Relaxed structures: amorphous Zn78Si22 oxide

A learned potential made each cell by melting and quenching, and DFT then relaxed it at 0 K.

A cell of the glass, with its volume free (O55Si10Zn35), relaxed in r2SCAN+rVV10:
100
Lattice="10.6254 0 0 0 10.6254 0 0 0 10.6254" pbc="T T T"
O 4.592 0.144 0.1
Zn 2.75 7.086 0.207
O 9.976 9.858 0.366
O 1.506 0.767 0.536
O 7.391 1.073 0.685
O 9.902 5.131 0.735
Zn 7.338 9.649 0.817
O 3.103 8.874 1.034
O 4.887 3.356 1.083
Si 5.812 4.707 1.301
Si 4.486 9.735 1.335
Si 0.258 0.089 1.391
O 5.728 8.7 1.419
Zn 0.164 6.163 2.05
O 2.062 6.444 1.957
O 10.038 1.357 2.078
O 4.881 5.769 2.13
O 7.064 4.291 2.267
Zn 8.063 1.011 2.51
Zn 4.576 2 2.547
O 8.376 9.676 2.499
O 0.888 9.805 2.617
O 4.397 0.06 2.667
Zn 10.406 3.108 2.802
O 9.183 7.027 2.77
Zn 3.158 5.069 2.86
Zn 5.511 7.418 2.889
Zn 2.048 8.193 2.901
O 3.047 3.083 3.271
O 6.475 1.91 3.423
Si 8.538 8.365 3.423
O 0.318 4.797 3.559
Si 7.016 3.438 3.663
O 7.04 7.952 3.891
O 8.623 3.388 4.014
O 3.793 8.176 4.018
Zn 9.15 5.49 4.091
Zn 0.972 0.188 4.216
O 0.67 2.149 4.426
Zn 4.173 10.142 4.527
Si 2.314 2.402 4.593
O 1.047 7.449 4.573
O 6.084 4.171 4.74
O 2.817 0.871 4.782
O 3.314 5.663 4.792
O 9.354 8.722 4.798
Zn 1.328 5.456 5.117
Si 3.868 7.108 5.313
O 8.273 0.78 5.498
Zn 9.436 2.306 5.47
O 5.433 6.955 5.635
Si 0.134 8.348 5.564
Zn 6.663 8.475 5.685
Zn 6.428 1 5.814
O 2.574 3.381 5.843
O 8.505 5.848 5.796
O 0.73 9.857 5.832
Zn 4.442 3.967 5.871
O 5.358 9.919 6.009
Zn 6.71 5.54 6.089
O 5.045 2.082 6.493
O 3.168 7.662 6.673
Zn 9.004 10.279 6.822
O 1.006 5.334 7.013
O 10.567 7.72 7.04
O 10.069 2.937 7.115
O 7.816 8.762 7.145
Zn 9.706 5.917 7.259
O 5.483 4.852 7.423
Zn 1.378 3.489 7.481
Zn 4.482 8.918 7.579
Zn 1.237 10.554 7.592
Zn 3.754 1.342 7.759
Zn 1.769 6.963 7.811
Zn 6.032 3.1 7.958
O 1.864 1.683 8.061
O 7.705 2.344 8.204
O 3.092 10.037 8.278
Si 9.115 3.099 8.435
O 10.096 10.241 8.373
O 5.835 7.877 8.585
O 9.076 4.726 8.703
Si 7.375 8.436 8.675
Zn 5.367 6.042 8.976
O 4.641 2.48 9.194
O 8.465 7.425 9.377
Zn 10.223 8.548 9.444
O 7.402 9.816 9.514
O 1.698 3.879 9.586
O 1.067 7.222 9.626
O 9.758 2.316 9.713
O 3.653 5.857 9.744
Zn 8.832 0.593 9.818
Zn 1.032 2.097 9.841
Zn 3.598 3.938 9.897
Zn 0.542 5.307 9.966
Zn 2.757 10.358 10.114
Zn 8.364 5.655 10.365
Zn 5.806 1.69 10.506
O 6.461 5.286 10.551

A cell of the glass, with its volume free (O55Si10Zn35), relaxed in r2SCAN+rVV10:
100
Lattice="10.7439 0 0 0 10.7439 0 0 0 10.7439" pbc="T T T"
O 5.477 5.033 0.099
O 7.016 0.07 0.365
Zn 6.912 6.617 0.411
O 3.374 3.639 0.644
O 6.129 8.371 0.709
Zn 0.507 6.381 0.839
O 9.229 1.371 1.103
O 5.936 2.593 1.126
Zn 0.274 1.013 1.182
Si 4.94 3.863 1.152
O 10.61 4.553 1.176
Si 8.243 0.167 1.534
Zn 1.583 3.591 1.534
O 8.987 9.461 1.453
O 1.859 0.632 1.983
O 7.875 6.204 2.05
Zn 9.164 4.763 2.38
O 10.708 7.37 2.4
Zn 3.022 9.955 2.383
O 4.932 4.481 2.649
Zn 5.958 8.73 2.631
Zn 8.877 7.866 2.657
Zn 6.618 2.22 2.937
O 2.493 8.275 2.904
O 4.887 10.298 2.858
O 7.618 0.516 2.996
Zn 6.357 5.657 3.166
O 2.084 3.303 3.372
O 7.895 3.559 3.525
Si 1.157 7.576 3.495
O 5.33 7.232 3.688
Zn 1.771 1.363 3.764
O 1.769 6.123 3.902
O 7.641 8.628 3.886
O 4.979 1.942 4.005
Zn 3.919 3.599 4.134
Si 4.726 0.354 4.305
O 9.792 5.035 4.296
Zn 3.633 6.675 4.342
Zn 0.921 4.479 4.467
O 3.135 0.083 4.635
O 0.607 8.484 4.734
Zn 7.682 10.367 4.799
Si 8.393 4.402 4.857
O 7.215 5.544 5.035
Zn 6.66 7.628 5.132
O 0.836 1.716 5.343
O 5.774 10.548 5.441
O 4.101 4.98 5.461
Zn 2.399 9.221 5.554
O 3.205 7.52 6.096
O 8.972 10.136 6.244
O 8.629 3.679 6.267
Zn 10.295 8.597 6.331
Zn 10.463 0.653 6.383
Zn 2.226 2.439 6.427
O 1.4 4.258 6.352
Zn 5.743 5.356 6.371
O 4.068 2.189 6.825
Zn 2.673 5.69 6.824
O 6.155 7.3 6.915
O 1.028 9.871 7.041
Zn 10.468 3.82 7.134
O 3.574 9.976 7.315
Zn 5.212 0.364 7.5
O 9.54 7.249 7.494
Zn 4.528 8.232 7.48
O 10.036 2.023 7.741
Zn 8.066 2.531 7.716
O 5.936 3.979 7.735
Si 4.523 3.184 8.029
O 6.957 1.02 8.1
Zn 7.635 7.392 8.122
O 1.276 6.809 8.242
Si 2.191 10.161 8.168
Zn 8.406 10.487 8.162
O 3.333 4.248 8.403
O 2.062 0.942 8.705
Si 10.425 6.504 8.658
O 10.263 4.901 8.763
O 3.816 7.044 8.851
Zn 0.147 1.265 9.263
O 5.245 9.828 9.261
O 9.971 10.399 9.288
O 4.733 2.24 9.354
Zn 6.896 4.516 9.381
Si 2.334 7.46 9.357
O 7.707 8.954 9.362
O 2.097 9.069 9.402
O 7.713 6.16 9.532
O 8.089 3.052 9.696
Zn 2.839 2.223 10.013
Zn 3.702 5.361 9.992
Zn 6.57 1.771 10.099
O 10.263 7.224 10.113
Zn 9.843 3.661 10.299
Si 6.414 9.466 10.262
Zn 9.532 8.956 10.383
O 0.898 2.48 10.634
O 2.227 6.591 10.735

A cell of the glass, with its volume free (O56Si10Zn36), relaxed in r2SCAN+rVV10:
102
Lattice="10.653 0 0 0 10.653 0 0 0 10.653" pbc="T T T"
O 7.565 4.914 0.039
Si 6.108 5.568 0.313
O 4.117 1.16 0.397
O 7.496 1.775 0.422
O 6.405 9.915 0.459
O 3.617 9.244 0.633
O 9.357 9.856 0.568
Zn 3.874 3.009 0.662
O 1.827 3.383 0.692
O 0.796 8.494 0.802
Zn 1.454 5.382 1.009
O 1.126 0.47 1.103
O 10.173 5.164 1.202
Zn 2.595 7.791 1.274
Si 0.142 9.873 1.381
Zn 7.74 9.441 1.725
Zn 4.726 10.418 1.838
O 5.804 6.034 1.856
Si 7.771 1.946 2.022
Zn 1.151 2.166 2.157
O 9.121 2.857 2.18
Zn 4.099 5.403 2.376
O 2.444 6.207 2.496
O 3.991 3.505 2.572
Si 9.712 4.354 2.551
O 6.586 2.852 2.728
O 7.865 0.521 2.758
O 10.494 9.689 3.001
O 0.476 4 3.259
Zn 6.205 7.325 3.295
O 7.894 8.322 3.268
O 4.944 8.83 3.268
O 4.607 1.091 3.364
Si 5.093 2.635 3.404
O 2.339 8.989 3.377
O 8.665 5.162 3.515
O 1.345 1.507 3.97
Si 0.836 8.886 4.047
Zn 9.159 6.977 4.138
O 0.413 7.324 4.122
Si 3.701 8.699 4.309
Zn 1.904 6.064 4.355
Zn 8.135 9.92 4.356
Zn 3.056 0.884 4.598
Zn 7.068 4.363 4.591
O 5.289 3.353 4.849
O 6.2 6.113 4.83
O 3.51 7.2 4.9
Zn 0.883 3.212 4.962
Zn 10.62 0.771 5.227
O 0.804 9.627 5.478
O 3.605 9.823 5.467
O 2.072 4.596 5.595
O 8.791 0.412 5.657
O 8.895 8 5.871
Zn 3.778 3.722 6.061
Zn 7.282 7.083 6.126
O 7.886 3.417 6.166
Zn 4.701 6.445 6.203
O 3.387 1.843 6.315
O 0.385 2.204 6.578
O 9.834 5.28 6.577
O 6.204 10.646 6.59
Zn 7.265 1.637 6.892
O 5.702 8.012 6.887
Zn 4.18 0.212 7.076
Si 8.509 4.544 7.181
Zn 1.036 5.058 7.176
Zn 9.065 9.923 7.224
Zn 10.151 7.286 7.257
Zn 1.651 9.071 7.271
O 1.566 7.046 7.403
O 4.063 5.193 7.493
O 7.372 5.664 7.524
Zn 1.942 1.587 7.648
Si 6.197 9.369 7.607
O 10.536 9.154 8.138
Zn 9.899 2.085 8.164
O 2.536 10.49 8.297
O 8.455 0.897 8.359
O 7.593 9.008 8.381
O 6.026 2.365 8.567
Zn 4.75 3.819 8.641
O 8.902 3.778 8.597
Zn 2.761 6.252 8.719
O 5.115 9.855 8.741
Zn 7.588 7.069 8.942
O 3 2.957 9
O 0.893 4.601 9.116
O 9.472 6.834 9.185
O 0.693 1.917 9.401
Si 1.567 3.232 9.71
Zn 5.523 0.901 9.794
Zn 7.358 3.192 9.752
Zn 10.435 8.337 9.848
Zn 8.051 0.057 10.01
Zn 9.577 5.114 10.017
O 5.998 6.915 10.029
Zn 2.598 0.027 10.293
Zn 5.12 8.584 10.324
O 2.723 6.364 10.547
O 5.017 4.416 10.55

A cell of the glass, with its volume free (O55Si10Zn35), relaxed in r2SCAN+rVV10:
100
Lattice="10.8196 0 0 0 10.8196 0 0 0 10.8196" pbc="T T T"
Zn 10.367 1.532 0.093
O 8.192 10.463 0.088
Zn 1.902 10.568 0.2
O 6.459 4.259 0.412
Zn 0.808 5.447 0.399
O 0.124 3.535 0.489
Zn 8.984 4.03 0.493
Zn 4.824 0.09 0.587
O 6.318 1.467 0.617
Zn 4.037 8.047 0.746
Zn 7.651 8.703 0.708
O 8.72 2.124 1.133
O 5.68 9.244 1.144
O 0.296 0.21 1.161
Si 7.774 0.811 1.157
O 4.281 2.846 1.226
Si 5.88 2.963 1.254
Zn 6.851 5.986 1.48
Zn 3.32 4.523 1.608
O 3.248 0.24 1.739
O 8.725 5.452 1.848
O 9.226 8.097 1.821
Zn 10.464 9.569 2.093
O 0.407 6.202 2.154
Zn 0.008 3.077 2.403
Si 9.68 6.643 2.454
O 7.595 0.174 2.644
O 3.489 7.882 2.585
Zn 3.075 1.914 2.729
O 6.545 3.112 2.709
O 1.858 3.436 2.662
Zn 2.633 9.709 2.93
O 6.547 7.236 2.99
Zn 6.314 9.35 2.982
Zn 1.747 7.214 3.238
O 3.996 5.069 3.311
O 0.947 8.931 3.255
Zn 4.752 6.789 3.703
Zn 7.912 2.026 3.8
O 9.661 2.768 3.806
O 9.439 6.656 4.098
Zn 5.408 3.722 4.175
Zn 2.235 4.593 4.175
Zn 7.628 6.198 4.335
O 3.946 2.409 4.416
O 1.052 0.595 4.482
O 5.465 9.916 4.638
Zn 0.066 2.078 5.047
O 1.694 6.322 4.989
Zn 5.07 0.999 5.066
O 6.286 5.2 5.06
O 2.974 9.795 5.111
O 6.698 1.997 5.257
O 4.403 7.56 5.507
Zn 10.677 6.66 5.642
Si 4.408 9.157 5.622
Si 1.526 10.415 5.636
O 1.598 3.521 5.694
O 0.565 9.133 6.018
Zn 3.441 3.169 6.382
Zn 2.983 6.541 6.455
O 10.429 2.597 6.947
Zn 5.921 5.027 6.887
O 1.726 0.404 7.035
Si 0.707 3.844 7.043
O 10.651 5.191 6.975
O 4.391 1.687 7.073
O 4.617 9.629 7.148
Zn 6.362 1.916 7.168
O 3.965 4.939 7.189
O 9.732 7.591 7.236
Si 10.466 9.023 7.379
O 9.577 10.345 7.545
O 7.052 3.55 7.817
O 6.676 0.256 8.136
Zn 0.209 0.969 8.141
Zn 8.943 3.173 8.158
Zn 3.144 0.898 8.318
O 1.681 3.749 8.305
O 2.482 7.143 8.284
O 6.431 6.181 8.359
Si 5.469 10.057 8.466
Zn 9.914 6.149 8.587
O 0.649 9.067 8.681
Zn 8.388 0.056 8.976
Zn 3.385 5.504 9.045
O 6.182 8.738 9.062
O 9.512 1.64 9.228
Zn 7.006 4.619 9.419
Si 1.541 7.897 9.386
O 8.985 4.702 9.474
Si 6.059 7.199 9.542
O 4.392 10.687 9.508
O 1.746 1.212 9.69
O 0.429 6.8 9.915
Zn 1.778 3.087 10.127
O 4.631 6.779 10.196
O 2.342 8.658 10.603
O 2.607 4.794 10.696
O 7.222 7.035 10.682

A cell of the glass, with its volume free (O56Si10Zn36), relaxed in r2SCAN+rVV10:
102
Lattice="10.7801 0 0 0 10.7801 0 0 0 10.7801" pbc="T T T"
Zn 9.151 3.696 0.04
Zn 6.642 5.96 0.139
Zn 1.423 10.735 0.292
Si 1.498 3.075 0.378
Zn 9.744 6.865 0.378
O 8.022 2.159 0.561
O 8.388 5.355 0.721
O 5.012 4.959 0.783
O -0.001 3.289 0.977
Zn 3.147 5.58 1.042
O 10.517 0.16 1.105
O 3.649 8.082 1.334
O 3.005 10.635 1.404
Zn 4.125 1.485 1.563
O 2.347 2.544 1.629
O 6.164 0.958 1.973
Si 7.425 1.978 2.088
O 10.259 6.973 2.192
Zn 10.596 1.597 2.326
Zn 5.499 4.237 2.428
O 7.411 8.182 2.439
Si 3.236 9.327 2.354
Zn 6.429 9.826 2.384
Zn 8.904 5.424 2.555
O 7.22 3.437 2.766
O 2.323 5.399 2.764
O 8.596 1.291 3.034
Zn 9.249 8.428 2.962
O 4.414 2.735 3.075
O 1.867 8.931 3.14
O 4.576 9.563 3.232
Zn 1.89 3.533 3.3
Zn 1.257 6.968 3.377
O 0.496 2.393 3.888
O 5.586 5.564 3.913
Zn 6.818 7.038 3.85
O 9.59 9.965 4.029
Zn 3.715 5.63 4.242
O 8.41 5.478 4.32
Si 8.437 0.291 4.371
O 6.939 10.524 4.4
Si 4.304 2.54 4.659
Zn 0.644 9.44 4.65
Zn 6.977 4.233 4.783
O 0.052 7.511 4.86
Zn 5.05 10.394 4.926
O 3.226 3.723 5.089
O 2.717 6.962 5.079
O 3.751 1.085 5.165
O 5.773 2.709 5.332
O 7.684 7.887 5.437
Zn 10.7 1.707 5.55
Zn 9.247 6.679 5.629
O 8.826 1.133 5.723
O 5.313 8.891 6.134
O 0.779 10.65 6.132
Zn 1.264 7.217 6.435
Zn 3.974 7.559 6.39
Zn 2.295 1.031 6.465
Si 6.798 8.466 6.652
O 6.912 4.589 6.778
Zn 3.093 4.4 6.943
O 0.902 2.541 7.05
O 4.546 5.801 7.128
Zn 5.64 2.647 7.231
O 1.575 5.466 7.391
O 9.389 5.813 7.442
Zn 8.145 0.588 7.521
O 10.495 8.088 7.544
O 2.619 8.381 7.522
Zn 0.038 4.35 7.593
O 7.421 9.586 7.624
Si 6.059 5.672 7.672
O 6.616 7.199 7.71
O 3.293 0.212 7.935
Zn 0.075 9.915 7.868
O 4.039 3.201 8.146
O 7.012 1.961 8.348
Zn 7.928 3.76 8.262
Si 9.826 6.991 8.522
Si 2.841 9.556 8.593
Zn 0.065 1.873 8.706
O 9.668 0.381 8.762
O 9.667 3.469 8.937
O 6.329 4.972 9.149
Zn 3.367 1.659 9.191
Zn 1.916 5.946 9.236
O 1.436 9.782 9.384
Zn 7.182 8.778 9.521
O 0.09 6.362 9.632
O 8.73 7.585 9.581
O 4.031 9.232 9.667
Zn 4.698 3.917 9.94
O 1.544 1.853 10.019
O 3.445 6.642 10.081
Zn 6.464 1.204 10.177
O 4.739 1.998 10.517
O 2.227 4.356 10.469
O 5.876 7.689 10.583
Si 4.278 7.923 10.598
O 7.308 10.329 10.596
Zn 9.081 0.179 10.69

A cell of the glass, with its volume free (O55Si10Zn35), relaxed in r2SCAN+rVV10:
100
Lattice="10.5819 0 0 0 10.5819 0 0 0 10.5819" pbc="T T T"
O 3.903 3.613 0.248
O 5.679 1.68 0.343
Zn 0.069 8.186 0.259
O 4.807 6.492 0.422
O 0.907 2.843 0.545
Si 8.448 5.875 0.594
Si 4.072 2.074 0.719
O 4.568 9.228 0.731
O 7.905 9.83 0.838
Zn 2.833 9.922 0.941
O 2.097 5.921 1.018
Zn 6.008 10.324 0.998
Zn 5.021 4.838 1.341
O 8.817 2.024 1.483
O 9.446 4.953 1.457
O 7.451 6.667 1.584
Zn 6.993 2.349 1.801
Zn 5.063 7.777 1.9
Zn 10.332 3.349 2.037
O 10.528 8.137 2.183
Zn 8.659 0.234 2.343
O 3.728 1.884 2.319
O 1.577 10.29 2.303
O 6.079 3.781 2.573
Si 2.533 6.056 2.597
O 6.522 0.54 2.767
Zn 10.051 6.348 2.891
O 3.307 7.476 2.868
O 3.657 4.924 3.053
Si 0.497 9.367 3.137
Zn 1.928 1.414 3.187
O 6.241 8.499 3.244
O 1.224 5.802 3.519
O 0.61 2.779 3.648
Zn 7.447 6.927 3.554
O 9.916 10.376 3.615
Zn 4.521 3.101 3.65
Si 6.16 9.984 3.897
Zn 7.289 4.25 4.081
O 8.85 5.386 4.075
O 1.287 8.742 4.425
Zn 3.255 8.706 4.464
O 4.683 10.087 4.563
Zn 1.289 4.268 4.732
O 8.76 7.852 4.739
O 6.127 5.734 4.771
Zn 4.2 5.674 4.94
O 2.409 0.83 5.032
Zn 9.731 2.43 4.993
O 7.857 2.664 4.987
O 7.372 10.226 4.969
O 4.708 2.797 5.537
Si 8.079 8.946 5.695
Zn 4.276 0.865 5.91
O 2.724 4.826 5.931
Zn 9.417 5.681 5.878
O 3.769 7.398 5.871
Zn 0.342 8.451 6.04
O 10.494 4.072 6.133
O 0.066 1.333 6.319
Zn 6.559 2.378 6.303
Si 1.573 0.747 6.413
Zn 6.548 6.38 6.509
O 6.834 8.302 6.52
O 9.242 9.345 6.748
Zn 3.223 3.306 6.956
O 0.032 6.817 7.02
O 1.43 9.824 7.06
O 5.684 0.873 7.329
Zn 1.532 5.604 7.405
O 2.594 1.532 7.465
Si 3.986 7.416 7.48
O 8.096 5.683 7.555
Zn 6.011 9.593 7.739
Zn 0.075 3.137 7.796
Zn 9.702 0.21 7.874
O 5.23 6.466 7.947
O 4.183 8.958 7.999
O 6.698 3.412 8.108
O 2.672 6.936 8.347
Zn 9.319 7.381 8.361
O 1.851 3.969 8.541
Si 7.84 4.446 8.626
Zn 2.334 9.283 8.61
O 0.06 1.428 8.941
Zn 6.308 1.692 9.018
O 9.202 3.7 9.019
O 7.902 0.507 9.057
O 7.014 8.599 9.252
Zn 1.83 1.88 9.439
O 9.638 9.19 9.419
Zn 6.106 6.946 9.683
Si 8.126 9.659 9.833
O 7.351 5.194 10.055
O 9.429 6.748 10.204
Zn 3.063 7.102 10.337
O 1.871 8.68 10.325
O 3.189 1.018 10.44
Zn 9.659 2.256 10.35
Zn 1.99 4.304 10.519
